Relaxed point defects in BaPb2Hf2S7 (Cmc21)

Each is one defect in a periodic cell, named by the atoms that it adds and removes. Nearby atoms may have rearranged, and its site needn't be the most stable one. Unless it was free, the lattice is the bulk crystal's, which may come from another functional.

One Ba vacancy (Ba3Hf8Pb8S28, charge -2), loosely relaxed in r2SCAN:
47
Lattice="0 -6.9016 7.0631 0 -6.9016 -7.0631 12.5537 -3.4508 0" pbc="T T T"
S 10.381 -10.032 -5.057
S 2.175 -6.585 -5.062
Pb 7.887 -8.818 -4.144
S 0.001 -9.018 -3.705
Hf 10.038 -12.098 -3.626
Hf 2.513 -8.645 -3.618
S 4.983 -8.082 -3.456
S 7.579 -11.545 -3.423
Ba 0.006 -5.223 -3.224
S 9.689 -14.155 -2.198
S 2.879 -10.704 -2.206
S 9.702 -7.243 -2.199
S 2.85 -3.793 -2.201
S 10.467 -10.726 -1.479
S 2.094 -7.281 -1.48
Pb 7.939 -11.807 -0.597
Pb 4.622 -8.374 -0.619
Pb 7.877 -4.964 -0.614
Hf 10.069 -15.488 -0.123
Hf 2.495 -12.038 -0.116
S 0 -11.679 -0.089
Hf 10.055 -8.654 -0.138
S 12.549 -8.163 -0.082
Hf 2.486 -5.193 -0.133
S 4.994 -12.626 0.049
S 4.979 -5.686 0.043
S 7.557 -9.119 0.054
S 7.567 -2.277 0.072
Ba 0.003 -1.625 0.268
S 9.692 -6.568 1.343
S 2.871 -3.12 1.34
S 9.606 -13.525 1.374
S 2.948 -10.067 1.367
S 10.333 -10.008 2.019
S 2.22 -6.557 2.016
Pb 4.688 -12.25 2.889
Pb 7.91 -8.861 2.92
Pb 4.648 -5.41 2.917
Hf 10.062 -12.118 3.349
S 12.551 -12.438 3.421
Hf 2.5 -8.668 3.359
S 7.554 -11.555 3.615
S 4.984 -8.105 3.603
Ba 0.001 -5.216 3.789
S 10.358 -10.671 5.518
S 2.188 -7.213 5.517
Pb 4.695 -8.417 6.437

One Hf vacancy (Ba4Hf7Pb8S28, charge -4), loosely relaxed in r2SCAN:
47
Lattice="0 -6.9016 7.0631 0 -6.9016 -7.0631 12.5537 -3.4508 0" pbc="T T T"
S 10.49 -9.995 -5.012
S 2.118 -6.541 -5.042
Pb 7.903 -8.847 -4.166
Pb 4.565 -5.353 -3.992
S 12.511 -12.503 -3.602
Hf 10.009 -12.081 -3.62
Hf 2.568 -8.648 -3.579
S 7.543 -11.496 -3.447
S 5.042 -8.086 -3.378
Ba 0.131 -5.226 -2.995
S 2.858 -3.704 -2.262
S 9.678 -14.134 -2.177
S 2.911 -10.779 -2.245
S 9.657 -7.258 -2.174
S 2.172 -7.243 -1.604
S 10.347 -10.69 -1.484
Pb 7.767 -11.854 -0.604
Pb 4.599 -8.066 -0.571
Pb 7.844 -4.98 -0.558
Pb 4.452 -1.921 -0.62
S 0.034 -11.637 -0.158
S 5.195 -5.456 -0.228
Hf 10.109 -15.504 -0.132
Hf 2.65 -12.102 -0.134
Hf 10.045 -8.582 -0.068
S 4.995 -12.765 0.138
S 7.48 -9.196 0.149
S 12.392 -8.251 0.059
S 7.633 -2.265 0.084
Ba 0.085 -8.487 0.29
Ba 0.052 -1.758 0.332
S 9.695 -13.456 1.324
S 2.899 -10.049 1.26
S 9.586 -6.572 1.413
S 2.84 -3.028 1.382
S 2.173 -6.673 1.937
S 10.333 -10.068 2.034
Pb 4.387 -5.211 2.428
Pb 7.785 -8.913 2.955
Hf 2.694 -8.651 3.341
S 12.536 -12.518 3.401
Hf 10.081 -12.119 3.43
S 5.044 -8.009 3.49
S 7.561 -11.589 3.637
Ba 0.074 -5.269 3.735
S 10.532 -10.635 5.499
S 2.173 -7.28 5.544

One Pb vacancy (Ba4Hf8Pb7S28, charge -2), loosely relaxed in r2SCAN:
47
Lattice="0 -6.9016 7.0631 0 -6.9016 -7.0631 12.5537 -3.4508 0" pbc="T T T"
S 2.202 -6.615 -5.072
S 10.393 -10.042 -5.047
Pb 7.821 -8.897 -4.193
Pb 4.687 -5.382 -4.134
Hf 10.048 -12.113 -3.65
Hf 2.599 -8.686 -3.666
S 0.006 -8.999 -3.625
S 7.558 -11.585 -3.462
S 5.004 -8.09 -3.35
Ba 0.038 -5.211 -3.267
S 9.725 -14.142 -2.192
S 2.844 -10.669 -2.171
S 9.667 -7.256 -2.213
S 2.829 -3.786 -2.196
S 10.388 -10.658 -1.541
S 2.148 -7.223 -1.525
Pb 7.785 -11.842 -0.589
Pb 7.848 -4.884 -0.594
Pb 4.593 -8.468 -0.461
Hf 10 -15.518 -0.11
S 12.53 -15.201 -0.077
Hf 2.646 -12.115 -0.121
Hf 10.038 -8.599 -0.128
S 12.543 -8.203 -0.112
Hf 2.552 -5.122 -0.126
S 5.029 -12.441 0.133
S 7.565 -9.133 0.093
S 4.978 -5.72 0.062
S 7.557 -2.242 0.068
Ba 12.543 -12.067 0.297
Ba 0.083 -1.631 0.268
S 9.66 -13.464 1.334
S 9.708 -6.547 1.321
S 2.685 -10.053 1.36
S 2.889 -3.137 1.351
S 10.396 -10.035 1.989
S 2.125 -6.597 1.97
Pb 7.824 -8.855 2.949
Pb 4.657 -5.466 2.882
S 4.997 -8.169 3.286
Hf 10.052 -12.115 3.415
S 12.524 -12.452 3.464
Hf 2.622 -8.641 3.453
S 7.556 -11.542 3.613
Ba 0.032 -5.228 3.841
S 10.373 -10.696 5.537
S 2.211 -7.169 5.456

One interstitial S atom (Ba4Hf8Pb8S29, charge -2), loosely relaxed in r2SCAN:
49
Lattice="0 -6.9016 7.0631 0 -6.9016 -7.0631 12.5537 -3.4508 0" pbc="T T T"
S 2.447 -6.61 -5.158
S 10.38 -10.08 -5.128
Pb 7.748 -8.678 -4.288
S 12.532 -12.32 -3.673
Hf 9.923 -12.066 -3.672
Pb 4.846 -5.668 -3.664
S 7.54 -11.631 -3.554
Hf 2.521 -8.668 -3.607
Ba 0.058 -5.332 -3.293
S 4.978 -8.391 -3.045
S 2.467 -10.686 -2.297
S 9.747 -14.139 -2.187
S 9.658 -7.296 -2.201
S 2.747 -3.756 -2.151
S 10.393 -10.673 -1.565
S 2.185 -7.174 -1.552
S 4.859 -12.253 -0.948
Pb 7.945 -5.053 -0.548
Pb 7.706 -11.972 -0.438
Pb 4.734 -8.374 -0.281
Hf 10.026 -15.563 -0.157
Hf 2.493 -12.038 -0.191
S 12.545 -15.2 -0.065
Hf 10.041 -8.673 -0.14
S 12.54 -8.261 -0.086
Hf 2.593 -5.135 -0.07
S 7.612 -2.391 -0.1
S 5.025 -5.629 -0.014
S 7.553 -9.186 0.184
Ba 0.036 -8.611 0.234
Ba 0.058 -1.711 0.283
S 9.745 -13.524 1.316
S 2.844 -10.094 1.327
S 2.884 -3.081 1.334
S 9.778 -6.653 1.374
S 6.292 -13.63 1.452
S 10.368 -10.125 1.966
S 2.138 -6.635 1.954
Pb 7.873 -8.839 3.004
Pb 4.688 -5.345 3.277
S 12.545 -12.574 3.362
Hf 10.068 -12.165 3.412
Hf 2.555 -8.683 3.442
S 4.987 -8.131 3.5
Ba 12.475 -8.624 3.708
S 7.641 -11.512 3.751
S 2.056 -7.209 5.443
S 10.505 -10.725 5.497
Pb 4.808 -8.153 6.653

One interstitial S atom (Ba4Hf8Pb8S29, charge -1, atomic moments summing to 0.6 μB), loosely relaxed in r2SCAN:
49
Lattice="0 -6.9016 7.0631 0 -6.9016 -7.0631 12.5537 -3.4508 0" pbc="T T T"
S 10.384 -10.028 -5.111
S 2.371 -6.626 -5.135
Pb 7.75 -8.706 -4.317
Pb 4.806 -5.579 -3.788
Hf 9.955 -12.046 -3.687
S 7.557 -11.507 -3.572
S 0.004 -8.894 -3.632
Hf 2.542 -8.674 -3.584
Ba 0.068 -5.324 -3.258
S 5.011 -8.264 -3.129
S 2.638 -10.706 -2.252
S 9.703 -14.118 -2.207
S 9.684 -7.32 -2.216
S 2.785 -3.757 -2.102
S 10.413 -10.675 -1.549
S 2.204 -7.194 -1.518
S 4.865 -12.306 -0.7
Pb 7.855 -11.884 -0.555
Pb 7.955 -5.071 -0.549
Pb 4.727 -8.436 -0.357
Hf 9.992 -15.552 -0.179
S 12.524 -15.166 -0.093
Hf 2.442 -12.039 -0.121
Hf 10.048 -8.649 -0.127
S 0.005 -4.825 -0.058
S 7.589 -2.403 -0.097
Hf 2.582 -5.164 -0.048
S 5.024 -5.701 0.13
S 7.575 -9.156 0.18
Ba 0.032 -8.587 0.27
Ba 0.045 -1.72 0.294
S 6.146 -13.498 1.19
S 9.71 -13.492 1.287
S 2.818 -10.086 1.368
S 9.793 -6.615 1.365
S 2.905 -3.115 1.375
S 10.38 -10.104 1.993
S 2.146 -6.626 2.006
Pb 7.891 -8.905 3.011
Pb 4.708 -5.427 3.109
S 12.541 -12.58 3.388
Hf 10.054 -12.173 3.404
Hf 2.518 -8.688 3.463
S 4.984 -8.171 3.541
S 7.615 -11.581 3.728
Ba 12.504 -8.614 3.745
S 10.476 -10.726 5.503
S 2.06 -7.217 5.473
Pb 4.696 -8.321 6.518

One interstitial Ba atom (Ba5Hf8Pb8S28, charge +2), loosely relaxed in r2SCAN:
49
Lattice="0 -6.9016 7.0631 0 -6.9016 -7.0631 12.5537 -3.4508 0" pbc="T T T"
Ba 4.454 -8.322 -6.846
S 10.286 -9.996 -5.076
S 2.149 -6.622 -5.141
Pb 4.577 -5.478 -4.275
Pb 7.812 -8.803 -4.042
S 4.939 -8.121 -3.687
Hf 9.956 -11.994 -3.571
S 12.483 -12.248 -3.494
Hf 2.466 -8.589 -3.489
S 7.483 -11.505 -3.387
Ba 12.545 -8.637 -3.342
S 9.67 -14.075 -2.184
S 9.629 -7.161 -2.205
S 2.839 -10.549 -2.081
S 2.832 -3.592 -2.031
S 10.297 -10.588 -1.518
S 2.261 -7.114 -1.489
Pb 7.768 -11.695 -0.503
Pb 8.194 -5.229 -0.416
Hf 10.037 -8.563 -0.171
S 12.5 -8.158 -0.209
Hf 9.938 -15.439 -0.122
S 12.455 -15.131 -0.096
Hf 2.413 -11.926 -0.094
S 7.53 -8.939 0.035
Hf 2.437 -5.092 -0.044
S 4.936 -12.224 0.102
Pb 4.56 -8.337 0.092
S 7.499 -2.29 0.075
Ba 12.51 -11.987 0.219
S 4.971 -5.441 0.174
Ba 12.504 -5.019 0.276
S 9.628 -13.424 1.325
S 9.765 -6.542 1.408
S 2.609 -10.018 1.466
S 2.485 -3.243 1.605
S 10.409 -9.967 1.966
S 2.115 -6.592 1.967
Pb 8.043 -8.676 2.786
Pb 4.65 -5.267 3.039
S 4.958 -8.114 3.249
S 7.521 -11.561 3.348
Hf 10.044 -12.043 3.371
S 12.49 -12.412 3.463
Hf 2.439 -8.548 3.502
Ba 0.008 -5.041 3.76
Pb 5.813 -10.327 5.003
S 10.267 -10.636 5.504
S 2.139 -7.048 5.48

One interstitial Ba atom (Ba5Hf8Pb8S28, charge +1, atomic moments summing to 0.5 μB), loosely relaxed in r2SCAN:
49
Lattice="0 -6.9016 7.0631 0 -6.9016 -7.0631 12.5537 -3.4508 0" pbc="T T T"
S 7.543 -9.169 -6.841
Ba 4.533 -8.379 -6.805
S 2.247 -6.635 -5.105
S 10.331 -9.991 -5.027
Pb 4.849 -5.644 -4.379
Pb 7.863 -8.875 -3.994
Hf 9.97 -12.016 -3.573
S 4.967 -8.333 -3.603
S 12.472 -12.272 -3.503
Hf 2.488 -8.592 -3.465
Ba 0.045 -5.168 -3.354
S 7.471 -11.559 -3.349
S 9.675 -14.087 -2.164
S 9.638 -7.112 -2.205
S 2.71 -10.54 -2.029
S 2.719 -3.517 -1.952
S 10.288 -10.573 -1.511
S 2.237 -7.064 -1.503
Pb 7.796 -11.708 -0.454
Pb 8.062 -5.065 -0.499
Hf 10.017 -8.511 -0.184
S 12.468 -8.103 -0.21
Hf 9.928 -15.448 -0.082
S 4.963 -12.251 -0.096
Hf 2.448 -11.961 -0.056
S 12.486 -15.202 -0.032
S 7.509 -8.963 0.038
Pb 4.606 -8.338 0.039
Hf 2.416 -5.094 0.011
Ba 12.547 -12.025 0.197
S 4.913 -5.447 0.248
Ba 12.525 -4.982 0.267
S 9.752 -13.402 1.306
S 9.654 -6.469 1.364
S 2.665 -10.029 1.488
S 2.464 -3.228 1.631
S 10.432 -9.904 1.974
S 2.007 -6.581 1.974
Pb 8.036 -8.707 2.813
S 4.915 -8.094 3.112
Pb 4.675 -5.228 3.129
S 7.583 -11.574 3.212
Hf 10.017 -12.008 3.339
S 12.501 -12.398 3.449
Hf 2.395 -8.509 3.484
Ba -0.001 -5.051 3.834
Pb 5.47 -10.31 4.716
S 10.259 -10.613 5.503
S 2.204 -7.044 5.485

One interstitial Hf atom (Ba4Hf9Pb8S28, charge +4), relaxed in r2SCAN:
49
Lattice="0 -6.9016 7.0631 0 -6.9016 -7.0631 12.5537 -3.4508 0" pbc="T T T"
S 7.404 -8.944 -6.641
S 10.374 -10.148 -5.123
S 2.202 -6.598 -5.114
Pb 4.269 -5.098 -3.84
S 0.075 -9.061 -3.662
Hf 2.545 -8.702 -3.668
S 5.215 -7.965 -3.747
Hf 10.114 -12.254 -3.641
Pb 8.183 -9.248 -3.619
S 7.572 -11.825 -3.477
Ba 12.538 -8.648 -3.354
S 9.705 -14.17 -2.136
S 3.017 -10.644 -2.148
S 9.709 -7.118 -2.084
S 2.63 -3.601 -2.107
S 10.367 -10.593 -1.695
S 2.296 -7.138 -1.678
Pb 7.952 -11.758 -0.724
Pb 4.676 -8.438 -0.569
Pb 7.95 -5.337 -0.571
S 12.499 -15.109 -0.062
Hf 2.363 -12.022 -0.072
Hf 10.101 -8.622 -0.105
Hf 2.567 -5.157 -0.114
S 0.001 -4.88 -0.111
Hf 9.9 -15.536 -0.047
S 7.552 -9.069 -0.05
S 4.992 -5.679 -0.011
Ba 0.035 -8.469 0.144
Ba 12.542 -5.18 0.125
S 5.213 -12.756 0.309
S 2.92 -10.015 1.333
S 9.674 -6.625 1.341
S 2.897 -3.102 1.314
S 9.474 -13.545 1.449
Hf 6.816 -13.791 1.79
S 10.308 -10.092 1.931
S 2.141 -6.56 1.939
Pb 7.789 -8.954 2.796
Pb 4.695 -5.389 2.874
S 7.418 -11.827 3.34
S 12.495 -12.395 3.363
Hf 10.059 -12.064 3.433
Hf 2.54 -8.526 3.374
S 4.975 -8.135 3.507
Ba 12.51 -8.731 3.779
S 10.128 -10.617 5.505
S 2.204 -7.109 5.485
Pb 4.588 -8.576 6.379

One interstitial Hf atom (Ba4Hf9Pb8S28, charge +3, atomic moments summing to 0.6 μB), loosely relaxed in r2SCAN:
49
Lattice="0 -6.9016 7.0631 0 -6.9016 -7.0631 12.5537 -3.4508 0" pbc="T T T"
S 7.406 -8.95 -6.619
S 10.387 -10.144 -5.123
S 2.181 -6.593 -5.126
Pb 4.26 -5.082 -3.892
S 0.061 -9.071 -3.672
Hf 2.528 -8.685 -3.692
S 5.203 -7.953 -3.721
Hf 10.119 -12.244 -3.639
Pb 8.186 -9.256 -3.643
S 7.567 -11.815 -3.489
Ba 12.543 -8.633 -3.352
S 2.99 -10.637 -2.175
S 9.704 -14.165 -2.144
S 9.723 -7.142 -2.098
S 2.642 -3.631 -2.113
S 10.389 -10.601 -1.684
S 2.28 -7.155 -1.668
Pb 7.974 -11.758 -0.75
Pb 4.654 -8.443 -0.566
Pb 7.956 -5.368 -0.616
Hf 9.942 -15.533 -0.05
S 12.492 -15.101 -0.069
Hf 2.359 -12.008 -0.098
Hf 10.097 -8.624 -0.095
Hf 2.561 -5.16 -0.105
S 0.001 -4.873 -0.111
S 7.552 -9.074 -0.037
S 4.988 -5.701 0.01
Ba 12.538 -5.155 0.105
Ba 0.041 -8.479 0.206
S 5.222 -12.754 0.301
S 2.907 -10.014 1.341
S 9.693 -6.614 1.334
S 2.908 -3.101 1.302
S 9.477 -13.545 1.443
Hf 6.829 -13.789 1.801
S 10.313 -10.098 1.925
S 2.136 -6.553 1.947
Pb 7.792 -8.928 2.828
Pb 4.687 -5.408 2.888
S 12.504 -12.365 3.416
Hf 10.053 -12.064 3.442
S 7.402 -11.808 3.366
Hf 2.513 -8.543 3.391
S 4.991 -8.137 3.494
Ba 12.504 -8.735 3.834
S 10.09 -10.625 5.491
S 2.241 -7.114 5.492
Pb 4.602 -8.592 6.332

One interstitial Pb atom (Ba4Hf8Pb9S28, charge +4), loosely relaxed in r2SCAN:
49
Lattice="0 -6.9016 7.0631 0 -6.9016 -7.0631 12.5537 -3.4508 0" pbc="T T T"
S 10.413 -9.96 -5.215
S 2.108 -6.587 -5.12
Pb 4.569 -5.372 -4.192
Pb 7.722 -8.771 -4.124
Hf 2.638 -8.65 -3.661
Hf 10.052 -12.067 -3.617
S 7.58 -11.44 -3.461
S 0.002 -8.867 -3.542
S 5.033 -8.071 -3.419
Ba 0.298 -5.67 -2.729
S 9.814 -7.284 -2.325
S 2.767 -10.677 -2.213
S 2.933 -3.846 -2.095
S 10.331 -10.633 -1.537
S 2.424 -7.261 -1.436
Pb 7.737 -11.62 -0.676
Pb 7.753 -5.165 -0.563
Hf 9.72 -15.638 -0.472
Pb 4.732 -8.536 -0.511
S 12.434 -14.973 -0.312
Hf 2.588 -12.113 -0.209
S 4.975 -12.586 -0.095
Hf 10.061 -8.531 -0.139
S 7.59 -8.96 -0.005
Hf 2.788 -5.205 0.036
S 7.443 -2.434 0.019
Ba 0.111 -8.3 0.222
S 0.051 -4.871 0.162
S 5.129 -5.841 0.318
Ba 0.062 -1.74 0.293
S 9.456 -13.399 1.132
S 2.776 -10.089 1.32
S 9.738 -6.434 1.294
S 2.921 -3.141 1.399
S 10.291 -10.077 1.946
Pb 11.507 -14.536 1.984
S 2.244 -6.659 2.061
Pb 7.775 -8.813 2.853
Pb 4.72 -5.434 3.155
S 12.545 -12.665 3.387
Hf 9.729 -11.984 3.397
Hf 2.669 -8.738 3.394
S 7.407 -11.539 3.611
Ba 12.547 -8.568 3.572
S 5.033 -8.19 3.639
S 9.563 -7.253 4.7
S 10.44 -10.731 5.424
S 2.062 -7.261 5.439
Pb 4.626 -8.463 6.468

One interstitial Pb atom (Ba4Hf8Pb9S28, charge +2), loosely relaxed in r2SCAN:
49
Lattice="0 -6.9016 7.0631 0 -6.9016 -7.0631 12.5537 -3.4508 0" pbc="T T T"
Pb 4.556 -8.119 -6.532
S 10.32 -10.017 -5.079
S 2.163 -6.631 -5.144
Pb 4.572 -5.359 -4.194
Pb 7.871 -8.826 -4.014
S 4.963 -8.094 -3.823
Hf 9.955 -12.035 -3.622
S 12.507 -12.336 -3.539
S 7.496 -11.555 -3.454
Hf 2.43 -8.64 -3.511
Ba 12.535 -8.62 -3.355
S 9.656 -14.08 -2.162
S 9.637 -7.144 -2.172
S 2.884 -10.607 -2.132
S 2.742 -3.668 -2.144
S 10.303 -10.606 -1.552
S 2.288 -7.154 -1.531
Pb 7.815 -11.775 -0.571
Pb 8.14 -5.126 -0.419
Hf 10.006 -8.577 -0.171
S 12.507 -8.217 -0.191
Hf 9.953 -15.434 -0.102
S 12.471 -15.107 -0.078
Hf 2.418 -11.974 -0.118
Hf 2.434 -5.114 -0.085
S 7.528 -9.025 0.038
Pb 4.616 -8.367 0.142
S 4.981 -5.479 0.074
S 4.951 -12.316 0.159
Ba 12.505 -11.964 0.22
Ba 12.552 -5.076 0.245
S 7.5 -2.249 0.177
S 9.589 -13.417 1.368
S 2.625 -10.028 1.428
S 9.78 -6.573 1.394
S 2.661 -3.183 1.474
S 2.102 -6.57 1.945
S 10.355 -9.988 1.976
Pb 7.984 -8.707 2.834
Pb 4.656 -5.234 2.939
S 4.922 -8.102 3.147
Hf 9.978 -12.026 3.403
S 12.46 -12.38 3.458
Hf 2.403 -8.544 3.476
S 7.466 -11.473 3.615
Ba 12.529 -8.572 3.797
Pb 5.582 -10.086 5.27
S 10.307 -10.611 5.538
S 2.213 -7.098 5.494

One interstitial Pb atom (Ba4Hf8Pb9S28, charge +1, atomic moments summing to 0.5 μB), relaxed in r2SCAN:
49
Lattice="0 -6.9016 7.0631 0 -6.9016 -7.0631 12.5537 -3.4508 0" pbc="T T T"
S 7.506 -9.177 -6.8
Pb 4.667 -8.011 -6.57
S 2.216 -6.568 -5.077
S 10.313 -10.018 -5.03
Pb 4.689 -5.364 -4.119
Pb 7.843 -8.885 -3.958
S 12.494 -12.4 -3.628
Hf 9.971 -12.064 -3.608
Hf 2.45 -8.626 -3.541
S 7.49 -11.579 -3.366
S 4.953 -8.086 -3.404
Ba 12.521 -8.598 -3.344
S 2.769 -10.642 -2.175
S 9.651 -7.145 -2.186
S 2.692 -3.73 -2.208
S 9.666 -14.1 -2.145
S 10.363 -10.591 -1.553
S 2.11 -7.16 -1.514
Pb 7.845 -11.758 -0.517
Pb 8.028 -5.121 -0.532
Pb 4.603 -8.427 -0.442
Hf 10.034 -8.552 -0.164
S 12.503 -8.117 -0.159
Hf 9.917 -15.48 -0.075
Hf 2.46 -11.951 -0.064
Hf 2.429 -5.12 -0.051
S 12.487 -15.202 -0.046
S 7.539 -9.02 0.007
S 4.991 -12.158 0.124
S 4.914 -5.63 0.074
Ba 0.02 -1.542 0.232
Ba 12.48 -12.03 0.279
S 2.645 -9.917 1.347
S 9.714 -13.446 1.359
S 9.67 -6.516 1.353
S 2.76 -3.097 1.401
S 10.389 -9.964 1.966
S 2.058 -6.498 2.012
Pb 7.916 -8.774 2.798
Pb 4.658 -5.346 2.955
S 4.941 -8.138 3.188
Hf 9.974 -12.023 3.373
S 7.552 -11.537 3.432
S 12.504 -12.332 3.524
Hf 2.44 -8.525 3.462
Ba 12.491 -8.611 3.867
Pb 5.359 -9.983 5.267
S 10.263 -10.631 5.544
S 2.363 -7.142 5.567

S in place of one Ba atom (Ba3Hf8Pb8S29, charge +2), loosely relaxed in r2SCAN:
48
Lattice="0 -6.9016 7.0631 0 -6.9016 -7.0631 12.5537 -3.4508 0" pbc="T T T"
S 10.367 -9.995 -5.154
S 2.191 -6.578 -5.114
Pb 7.899 -8.687 -4.124
Pb 4.624 -5.321 -4.061
Hf 10.033 -12.058 -3.641
S 0.004 -8.887 -3.643
Hf 2.563 -8.618 -3.614
S 7.601 -11.383 -3.511
S 5.013 -8.029 -3.408
Ba 0.009 -5.426 -3.147
S 9.643 -14.126 -2.228
S 2.879 -10.679 -2.179
S 9.832 -7.19 -2.202
S 2.725 -3.727 -2.178
S 10.443 -10.742 -1.471
S 2.164 -7.264 -1.476
Pb 7.883 -11.715 -0.693
Pb 4.705 -8.332 -0.565
Pb 7.878 -5.073 -0.545
Hf 9.802 -15.589 -0.206
Hf 10.076 -8.656 -0.151
Hf 2.75 -12.077 -0.131
Hf 2.506 -5.182 -0.102
S 7.588 -9.027 -0.019
S 0.015 -4.804 -0.001
S 7.465 -2.353 0.023
S 12.527 -14.789 0.115
S 5.072 -12.693 0.079
S 5.02 -5.613 0.063
Ba 0.01 -1.744 0.322
S 12.317 -12.861 0.734
S 9.45 -13.506 1.303
S 3.036 -10.067 1.352
S 9.716 -6.579 1.362
S 2.864 -3.134 1.392
S 10.327 -10.018 2.016
S 2.264 -6.561 2.023
S 12.547 -12.695 2.791
Pb 7.943 -8.792 2.871
Pb 4.67 -5.338 2.929
Hf 9.86 -12.059 3.337
Hf 2.71 -8.61 3.335
S 7.519 -11.544 3.654
S 5.046 -8.075 3.672
Ba 0.013 -5.099 3.689
S 10.536 -10.648 5.454
S 2.024 -7.175 5.474
Pb 4.589 -8.509 6.501

S in place of one Ba atom (Ba3Hf8Pb8S29, charge -2), loosely relaxed in r2SCAN:
48
Lattice="0 -6.9016 7.0631 0 -6.9016 -7.0631 12.5537 -3.4508 0" pbc="T T T"
S 10.386 -10.011 -5.076
S 2.146 -6.524 -5.099
Pb 7.847 -8.856 -4.175
S 12.546 -12.432 -3.723
Hf 2.53 -8.613 -3.683
Hf 10.053 -12.065 -3.646
S 4.983 -8.128 -3.575
S 7.576 -11.561 -3.442
Ba 12.515 -8.659 -3.209
S 2.851 -10.68 -2.265
S 2.775 -3.784 -2.283
S 9.688 -14.128 -2.209
S 9.594 -7.208 -2.219
S 10.451 -10.702 -1.488
S 2.097 -7.241 -1.532
Pb 4.678 -8.311 -0.691
Pb 7.933 -11.803 -0.622
Pb 7.857 -4.968 -0.549
S 0.025 -11.822 -0.254
Hf 10.087 -15.474 -0.152
Hf 2.589 -12.071 -0.212
Hf 10.024 -8.617 -0.192
Hf 2.466 -5.174 -0.175
S 12.512 -8.117 -0.088
S 5.05 -12.756 -0.016
S 7.525 -9.101 0.024
S 4.952 -5.603 0.025
S 7.588 -2.275 0.061
Ba 0.04 -1.527 0.259
S 3.383 -10.124 1.224
S 9.675 -6.551 1.337
S 2.828 -3.07 1.273
S 9.615 -13.515 1.374
S 10.259 -10.009 1.972
S 2.215 -6.515 1.98
S 0.55 -9.579 2.051
Pb 4.641 -12.244 2.818
Pb 7.851 -8.723 2.858
Pb 4.617 -5.398 2.904
Hf 2.483 -8.698 3.232
Hf 9.779 -12.032 3.33
S 4.986 -8.111 3.46
S 7.42 -11.436 3.632
Ba 12.519 -8.634 3.689
S 12.345 -12.151 3.784
S 2.304 -7.238 5.437
S 10.274 -10.693 5.526
Pb 4.719 -8.498 6.317

S in place of one Ba atom (Ba3Hf8Pb8S29, charge -4), relaxed in r2SCAN:
48
Lattice="0 -6.9016 7.0631 0 -6.9016 -7.0631 12.5537 -3.4508 0" pbc="T T T"
S 10.374 -10.02 -5.114
S 2.157 -6.608 -5.136
Pb 7.954 -8.68 -4.252
S 0.009 -8.962 -3.685
Hf 2.578 -8.629 -3.662
Hf 10.013 -12.085 -3.646
S 4.987 -7.998 -3.403
S 7.65 -11.418 -3.331
Ba 0.013 -5.622 -3.094
S 0.024 -2.706 -2.668
S 9.693 -14.14 -2.277
S 2.875 -10.697 -2.29
S 9.634 -7.298 -2.253
S 2.941 -3.842 -2.23
S 10.459 -10.737 -1.411
S 2.118 -7.293 -1.445
Pb 7.914 -4.99 -0.889
Pb 4.63 -8.353 -0.577
Pb 7.937 -11.739 -0.525
S 12.546 -15.133 -0.269
Hf 10.085 -15.489 -0.237
Hf 2.471 -12.047 -0.218
S 4.959 -12.63 -0.091
Hf 10.045 -8.614 -0.121
Hf 2.539 -5.169 -0.144
S 7.596 -2.282 -0.108
S 7.49 -9.05 0.034
S 5.065 -5.667 0.008
S 0 -4.781 0.077
Ba 12.551 -5.037 0.255
S 9.647 -13.582 1.348
S 2.872 -10.144 1.336
S 9.703 -6.507 1.315
S 2.889 -3.074 1.308
S 0.009 -8.118 1.845
S 10.047 -9.909 2.03
S 2.451 -6.418 2.037
Pb 4.697 -12.155 2.828
Pb 7.705 -8.898 2.937
Pb 4.788 -5.464 2.901
Hf 10.584 -12.159 3.211
Hf 2.037 -8.697 3.211
S 4.786 -8.208 3.432
S 7.517 -11.614 3.451
Ba 12.529 -8.646 3.506
S 10.416 -10.659 5.354
S 2.122 -7.201 5.395
Pb 4.611 -8.455 6.185

S in place of one Ba atom (Ba3Hf8Pb8S29, charge +1, atomic moments summing to 0.7 μB), loosely relaxed in r2SCAN:
48
Lattice="0 -6.9016 7.0631 0 -6.9016 -7.0631 12.5537 -3.4508 0" pbc="T T T"
S 10.384 -10.007 -5.125
S 2.167 -6.566 -5.115
Pb 7.891 -8.759 -4.084
Pb 4.617 -5.335 -4.075
Hf 10.019 -12.059 -3.638
S 0.005 -8.905 -3.637
Hf 2.54 -8.617 -3.621
S 7.587 -11.481 -3.48
S 4.991 -8.058 -3.468
Ba 0.006 -5.415 -3.147
S 9.66 -14.123 -2.191
S 2.883 -10.682 -2.192
S 9.86 -7.171 -2.193
S 2.71 -3.714 -2.191
S 10.444 -10.722 -1.471
S 2.146 -7.264 -1.474
Pb 7.912 -11.729 -0.652
Pb 4.705 -8.317 -0.626
Pb 7.892 -5.075 -0.546
Hf 9.801 -15.562 -0.168
Hf 2.746 -12.086 -0.149
Hf 10.068 -8.65 -0.144
Hf 2.498 -5.189 -0.12
S 7.586 -9.019 -0.003
S 5.003 -5.602 0.001
S 0.01 -4.794 -0.008
S 12.542 -14.765 0.106
S 5.063 -12.707 0.069
S 7.465 -2.365 0.06
Ba 12.551 -5.194 0.34
S 12.47 -12.811 0.696
S 9.431 -13.532 1.348
S 3.092 -10.07 1.349
S 9.729 -6.589 1.381
S 2.846 -3.13 1.377
S 10.323 -10.023 2.018
S 2.246 -6.551 2.025
S 0 -9.233 2.772
Pb 7.954 -8.774 2.886
Pb 4.655 -5.311 2.895
Hf 9.847 -12.074 3.325
Hf 2.71 -8.614 3.312
S 7.509 -11.517 3.676
Ba 12.551 -8.553 3.705
S 5.033 -8.045 3.658
S 10.536 -10.631 5.476
S 2.007 -7.174 5.483
Pb 4.58 -8.512 6.484
